Relaxed point defects in In2TeSe4 (I4/m)

Each is one defect in a periodic cell, named by the atoms that it adds and removes. Nearby atoms may have rearranged, and its site needn't be the most stable one. Unless it was free, the lattice is the bulk crystal's, which may come from another functional.

As in place of one Se atom (AsIn16Se31Te8, charge +1), relaxed in r2SCAN+rVV10:
56
Lattice="7.566 -7.566 6.9651 7.566 7.566 6.9651 -7.566 -7.566 6.9651" pbc="T T T"
Se 1.31 -2.384 3.397
Te 3.778 3.766 3.54
Se 2.256 1.359 3.666
In 0.059 -3.762 5.221
In 3.834 -0.04 5.235
Te 0.243 -7.517 6.964
Se 5.275 -6.151 6.96
Se -3.785 -5.541 6.97
Se 1.563 -5.035 6.972
Se -1.388 -2.45 6.958
Se 6.255 -2.513 6.956
Se 2.489 -1.46 6.971
Te 0.054 0.011 6.972
Se 5.207 1.349 6.964
Se 5.982 4.912 6.963
In 0.046 -3.756 8.71
In 3.848 -0.042 8.702
In 7.491 3.66 8.713
In -4.098 -7.561 8.767
In 3.932 -7.485 8.751
In 7.713 -3.758 8.761
Se -2.388 -8.82 10.315
Se -1.354 -5.267 10.345
Se 2.26 1.362 10.259
Se 1.379 -9.859 10.374
Se 2.423 -6.21 10.446
Se 9.992 1.356 10.435
Te 3.78 3.767 10.39
Se 5.253 -8.941 10.463
Se 6.239 -5.148 10.459
Te 3.804 -3.738 10.51
Se 1.308 -2.384 10.532
Se 8.946 -2.291 10.516
Se 5.176 -1.254 10.598
Se 6.214 2.298 10.555
In 0.161 -11.336 12.132
In 3.459 0.01 12.134
In 11.488 0.082 12.14
In 3.831 -7.576 12.194
In -0.071 -3.907 12.184
In 7.597 -3.777 12.208
As 1.348 -12.907 13.937
Se 2.531 -9.05 13.931
Te 0.081 -7.639 13.933
Se 5.171 -6.133 13.922
Se 1.433 -5.148 13.932
Se 9.038 -5.11 13.937
Se 6.253 -2.338 13.924
Se 2.493 -1.618 13.935
Se 10.011 -1.287 13.93
Te 0.041 -0.254 13.924
In 3.844 -7.575 15.659
In 7.584 -3.772 15.652
Se 5.251 -8.942 17.4
Se 6.241 -5.152 17.403
Te 3.809 -3.736 17.35

As in place of one Se atom (AsIn16Se31Te8, charge +3), loosely relaxed in r2SCAN+rVV10:
56
Lattice="7.566 -7.566 6.9651 7.566 7.566 6.9651 -7.566 -7.566 6.9651" pbc="T T T"
Te -3.592 -3.629 3.414
Se 1.482 -2.313 3.493
Se 2.38 1.28 3.512
Te 3.858 -3.81 3.56
In 0.141 -3.813 5.213
In 3.827 -0.052 5.247
Se 4.723 -6.136 6.65
Se 6.332 -2.553 6.738
Se -1.367 -2.463 6.887
Se 5.211 1.433 6.904
Se 1.513 -5.155 7.011
Se 2.512 -1.46 7.011
Te 0.055 -0.036 6.963
Se 6.111 5.212 6.964
Se -2.238 -6.038 7.079
In 3.815 0.085 8.641
In 3.774 -7.576 8.706
In 0.014 -3.762 8.671
In 7.762 3.866 8.697
In -3.568 -7.509 8.794
In 6.952 -2.882 9.15
Se 9.844 1.413 10.274
Se 5.379 -8.747 10.392
Se -1.349 -5.222 10.405
Se 6.223 -5.083 10.372
Te -3.792 -3.906 10.426
Se 5.086 -1.341 10.447
Se 2.509 1.499 10.418
Se 6.347 2.421 10.363
Se -2.259 -8.95 10.496
Se 2.331 -6.286 10.473
Te 3.628 -3.861 10.52
Se 1.281 -2.321 10.466
Se 1.419 -10.041 10.667
Se 8.941 -2.359 10.699
In 10.716 -0.297 12.011
In 3.88 -7.568 12.194
In -0.056 -3.81 12.157
In 4.038 0.395 12.156
In 7.53 -3.923 12.323
In 0.412 -11.804 12.379
Se 2.255 -0.688 13.848
Se 2.532 -9.005 13.924
Te 0.115 -7.581 13.866
Se 5.205 -6.106 13.91
Se 1.472 -5.055 13.854
Se 9.038 -5.161 14.022
Te 7.627 -0.121 14.018
Se 6.154 -2.472 14.061
Se 10.008 -1.627 14.117
As 0.871 -13.85 14.367
In 3.849 -7.498 15.628
In 7.661 -3.795 15.796
Se 5.045 -8.946 17.439
Se 6.291 -5.28 17.481
Te 6.738 -7.547 19.801

As in place of one Se atom (AsIn16Se31Te8, charge +2, atomic moments summing to 0.6 μB), loosely relaxed in r2SCAN+rVV10:
56
Lattice="7.566 -7.566 6.9651 7.566 7.566 6.9651 -7.566 -7.566 6.9651" pbc="T T T"
Se 1.407 -2.385 3.409
Se 2.39 1.283 3.527
Te 3.798 3.703 3.503
In 0.133 -3.78 5.233
In 3.819 -0.109 5.21
Se 6.321 -2.6 6.693
Se 4.732 -6.025 6.831
Se -1.366 -2.434 6.919
Se 5.213 1.317 6.9
Se 1.485 -5.136 7.036
Se 2.474 -1.509 6.963
Te 0.048 -0.006 6.96
Se 5.92 4.845 7.041
Se -2.229 -5.987 7.105
In 3.783 -0.008 8.616
In 3.704 -7.559 8.744
In 0.004 -3.743 8.717
In 7.618 3.721 8.697
In -3.605 -7.482 8.765
In 6.979 -2.927 9.1
Se 9.882 1.346 10.307
Se 2.48 1.474 10.339
Te 3.911 -11.205 10.367
Se -2.29 -8.972 10.421
Se 5.335 -8.767 10.39
Se -1.356 -5.228 10.421
Se 6.226 -5.102 10.368
Se 5.082 -1.377 10.433
Se 1.408 -9.983 10.526
Se 2.289 -6.289 10.539
Te 3.611 -3.881 10.542
Se 1.278 -2.354 10.543
Se 6.297 2.34 10.503
Se 8.947 -2.312 10.64
In 4.172 0.544 12.045
In 10.972 -0.167 12.095
In 0.418 -11.761 12.218
In 3.873 -7.593 12.213
In -0.084 -3.842 12.234
In 7.569 -3.889 12.255
Te 14.415 0.099 13.417
Se 2.269 -0.463 13.725
Se 2.547 -9.077 13.918
Te 0.12 -7.642 13.859
Se 5.183 -6.136 13.937
Se 1.476 -5.138 13.9
Se 9.037 -5.127 13.983
Se 6.135 -2.443 13.957
Se 10.005 -1.561 14.049
Te 7.635 -0.069 13.992
As 1.156 -13.438 14.268
In 3.867 -7.601 15.654
In 7.578 -3.77 15.711
Se 6.285 -5.269 17.395
Te 3.852 -3.857 17.416
Se 5.159 -8.934 17.492

As in place of one Se atom (AsIn42Se83Te21, charge -1), relaxed in r2SCAN+rVV10:
147
Lattice="-15.132 0 6.9651 -7.566 -15.132 0 3.783 3.783 17.4127" pbc="T T T"
In -11.288 -15.108 1.729
In -7.47 -11.41 1.71
In -3.807 -7.596 1.738
Se -12.755 -13.796 3.472
Se -8.912 -12.758 3.492
Te -11.332 -11.341 3.488
Se -6.234 -9.895 3.507
Se -9.901 -8.892 3.49
Se -5.22 -6.232 3.479
Se -8.897 -5.213 3.481
Te -3.777 -3.787 3.486
Se -6.231 -2.339 3.478
Se -2.331 -1.34 3.485
In -15.133 -11.347 5.215
In -7.575 -11.338 5.226
In -11.355 -7.567 5.222
In -3.794 -7.56 5.226
In -7.563 -3.775 5.218
In -3.773 -0.002 5.218
Se -17.556 -13.7 6.965
Se -10.009 -13.694 6.964
As -21.116 -12.714 6.967
Se -13.7 -12.684 6.962
Se -6.135 -12.679 6.968
Se -16.577 -10.027 6.958
Se -9.005 -10.01 6.978
Se -12.681 -9.002 6.964
Se -5.121 -9.001 6.971
Te -15.142 -7.554 6.962
Te -7.574 -7.563 6.973
Se -17.601 -6.173 6.962
Se -10.019 -6.127 6.965
Se -2.451 -6.127 6.965
Se -13.731 -5.112 6.962
Se -6.135 -5.114 6.964
Se -9.004 -2.446 6.96
Se -1.431 -2.445 6.951
Se -12.702 -1.398 6.965
Se -5.095 -1.449 6.959
Te -7.567 0.004 6.961
Te 0.002 0.005 6.961
In -15.144 -11.353 8.701
In -7.566 -11.349 8.712
In -11.358 -7.564 8.705
In -3.784 -7.567 8.706
In -7.571 -3.776 8.704
In -15.206 -3.75 8.671
In -11.362 0.018 8.703
In -3.779 -0.007 8.699
Se -16.47 -12.789 10.446
Te -11.349 -11.346 10.447
Se -13.804 -9.916 10.444
Se -6.233 -9.909 10.448
Se -9.916 -8.898 10.448
Se -12.793 -6.234 10.447
Se -5.222 -6.222 10.434
Se -8.9 -5.216 10.443
Te -11.368 -3.778 10.442
Te -3.786 -3.778 10.438
Se -13.804 -2.351 10.425
Se -6.237 -2.34 10.446
Se -9.929 -1.333 10.439
Se -2.344 -1.331 10.448
Se -5.21 1.333 10.443
Se -20.362 -13.8 10.46
Se -8.9 -12.783 10.454
Te -18.949 -11.339 10.47
Se -17.497 -8.907 10.455
Se -16.473 -5.228 10.454
In -15.14 -11.355 12.185
In -7.563 -11.344 12.195
In -11.344 -7.554 12.189
In -3.796 -7.549 12.191
In -15.131 -3.782 12.17
In -7.569 -3.785 12.186
In -11.349 -0.001 12.189
In -3.776 0.008 12.191
Se -13.7 -12.68 13.929
Se -16.569 -10.014 13.93
Se -8.978 -10.01 13.942
Se -12.68 -8.998 13.925
Se -5.132 -8.974 13.925
Te -15.135 -7.563 13.929
Te -7.548 -7.56 13.923
Se -10.03 -6.111 13.929
Se -2.451 -6.11 13.906
Se -13.702 -5.116 13.919
Se -6.119 -5.11 13.92
Se -8.993 -2.451 13.935
Se -1.431 -2.449 13.93
Se -12.68 -1.439 13.932
Se -5.11 -1.43 13.932
Te -7.562 -0.004 13.935
Te 0.01 -0.005 13.925
Se -10.016 1.431 13.935
Se -2.447 1.441 13.932
Se 1.449 2.447 13.922
In -15.132 -11.346 15.674
In -7.509 -11.329 15.682
In -11.345 -7.56 15.666
In -3.683 -7.627 15.705
In -15.131 -3.775 15.66
In -7.556 -3.798 15.674
In -11.352 -0.003 15.677
In -3.757 -0.01 15.682
Te -18.917 -11.346 17.416
Te -11.323 -11.342 17.409
Te -3.687 -11.124 17.417
Se -13.801 -9.909 17.409
Se -6.242 -9.826 17.409
Se -17.49 -8.896 17.418
Se -9.91 -8.888 17.412
Se -12.781 -6.226 17.407
Se -5.192 -6.219 17.413
Se -1.349 -5.274 17.416
Se -16.468 -5.211 17.399
Se -8.901 -5.223 17.417
Te -11.342 -3.781 17.41
Te -3.798 -3.839 17.415
Se -6.23 -2.36 17.413
Se -13.798 -2.344 17.404
Se -9.913 -1.332 17.418
Se -2.32 -1.32 17.419
Se 2.184 1.202 17.409
Se -12.784 1.335 17.418
Se -5.199 1.341 17.409
Se -8.903 2.348 17.414
Se -1.314 2.38 17.414
In -15.136 -3.778 19.147
In -3.767 -0.005 19.148
In -15.131 -11.344 19.152
In -11.352 -7.562 19.157
In -7.559 -3.789 19.158
In -11.348 0 19.164
Se -16.578 -10.013 20.882
Se -12.684 -9.003 20.894
Te -15.158 -7.553 20.869
Se -10.03 -6.115 20.89
Se -13.71 -5.121 20.888
Se -9.004 -2.452 20.892
Se -12.689 -1.447 20.885
Te -7.581 0.004 20.896
Se -10.022 1.431 20.909
Se -6.148 2.455 20.904
In -15.147 -11.327 22.639
In -15.156 -3.817 22.639
In -11.422 0.034 22.665

As in place of one Se atom (AsIn42Se83Te21, atomic moments summing to 0.6 μB), relaxed in r2SCAN+rVV10:
147
Lattice="-15.132 0 6.9651 -7.566 -15.132 0 3.783 3.783 17.4127" pbc="T T T"
In -7.538 -11.405 1.724
In -3.799 -7.578 1.742
In -3.731 -0.007 1.727
Se -12.76 -13.802 3.448
Se -8.925 -12.774 3.502
Te -11.345 -11.338 3.476
Se -6.25 -9.906 3.48
Se -9.908 -8.896 3.487
Se -5.22 -6.228 3.483
Se -8.901 -5.217 3.48
Te -3.78 -3.785 3.477
Se -6.229 -2.347 3.479
Se -2.333 -1.337 3.492
In -18.851 -15.107 5.204
In -15.123 -11.342 5.218
In -7.576 -11.336 5.225
In -11.349 -7.567 5.227
In -3.79 -7.562 5.229
In -7.566 -3.78 5.22
In -3.779 0.012 5.216
Se -12.718 -1.385 6.923
Se -17.557 -13.688 6.975
Se -10.013 -13.69 6.963
As -21.155 -12.763 7
Se -13.689 -12.678 6.962
Se -6.136 -12.678 6.96
Se -16.566 -10.018 6.961
Se -9.007 -10.006 6.972
Se -12.683 -9.004 6.966
Se -5.121 -9.002 6.969
Te -15.134 -7.568 6.967
Te -7.571 -7.562 6.966
Se -17.592 -6.146 6.968
Se -10.019 -6.126 6.966
Se -2.451 -6.129 6.968
Se -13.701 -5.118 6.967
Se -6.134 -5.11 6.964
Se -9.001 -2.44 6.959
Se -1.435 -2.446 6.964
Se -5.102 -1.44 6.954
Te -7.55 0.005 6.963
Te 0.001 0.004 6.962
In -15.135 -11.351 8.706
In -7.567 -11.347 8.706
In -11.353 -7.564 8.707
In -3.784 -7.568 8.71
In -15.139 -3.792 8.712
In -7.571 -3.776 8.705
In -11.367 0.028 8.703
In -3.777 -0.003 8.7
Se -16.475 -12.781 10.447
Se -8.9 -12.784 10.448
Te -18.945 -11.34 10.45
Te -11.352 -11.348 10.446
Se -13.803 -9.912 10.446
Se -6.23 -9.908 10.443
Se -9.915 -8.899 10.447
Se -5.218 -6.224 10.444
Se -8.9 -5.218 10.445
Te -11.353 -3.786 10.443
Te -3.784 -3.777 10.447
Se -13.8 -2.35 10.448
Se -6.235 -2.34 10.444
Se -9.929 -1.329 10.425
Se -2.345 -1.329 10.449
Se -5.215 1.333 10.44
Se -20.365 -13.805 10.464
Se -17.497 -8.909 10.451
Se -12.786 -6.233 10.451
Se -16.466 -5.233 10.457
In -15.137 -11.352 12.186
In -7.564 -11.342 12.184
In -11.345 -7.564 12.191
In -3.782 -7.549 12.194
In -15.135 -3.787 12.192
In -7.564 -3.782 12.186
In -11.345 -0.008 12.193
In -3.784 0.005 12.187
Se -13.696 -12.683 13.926
Se -16.568 -10.014 13.93
Se -9 -10.009 13.924
Se -12.678 -9 13.932
Se -5.125 -8.979 13.922
Te -15.131 -7.566 13.926
Te -7.555 -7.554 13.931
Se -10.02 -6.116 13.927
Se -2.448 -6.118 13.932
Se -13.698 -5.116 13.935
Se -6.125 -5.114 13.926
Se -8.997 -2.45 13.931
Se -1.435 -2.448 13.936
Se -12.681 -1.439 13.936
Se -5.113 -1.439 13.927
Te -7.562 -0.002 13.929
Te -0.002 -0.004 13.944
Se -10.014 1.433 13.931
Se -2.449 1.435 13.932
Se 1.436 2.45 13.927
In -7.578 -11.353 15.658
In -15.131 -11.35 15.668
In -11.339 -7.561 15.668
In -3.71 -7.616 15.707
In -15.131 -3.775 15.673
In -7.562 -3.788 15.672
In -11.347 0 15.677
In -3.772 -0.013 15.675
Te -18.913 -11.345 17.421
Te -11.337 -11.348 17.411
Se -13.79 -9.914 17.406
Se -6.207 -9.89 17.369
Se -17.481 -8.895 17.42
Se -9.904 -8.898 17.412
Se -12.779 -6.234 17.411
Se -5.207 -6.227 17.41
Se -1.342 -5.252 17.419
Se -16.467 -5.215 17.412
Se -8.899 -5.219 17.416
Te -11.346 -3.782 17.418
Te -3.802 -3.816 17.418
Se -13.799 -2.342 17.418
Se -6.228 -2.349 17.411
Se -9.915 -1.333 17.423
Se -2.338 -1.334 17.414
Se -12.783 1.336 17.417
Se -5.207 1.336 17.408
Se -8.897 2.343 17.41
Se -1.317 2.352 17.418
Se 2.335 1.329 17.452
In -15.12 -11.357 19.144
In -3.775 -0.005 19.147
In -11.341 -7.561 19.153
In -15.137 -3.78 19.154
In -7.559 -3.784 19.153
In -11.356 -0.002 19.164
Se -16.551 -10.021 20.888
Se -12.675 -8.999 20.894
Te -15.136 -7.555 20.898
Se -10.023 -6.111 20.89
Se -13.703 -5.118 20.896
Se -8.995 -2.445 20.895
Se -12.683 -1.44 20.91
Te -7.569 -0.004 20.907
Se -10.022 1.432 20.906
Se -6.108 2.443 20.881
In -15.146 -3.799 22.644
In -11.376 0.011 22.661
Te -18.814 -11.16 24.014
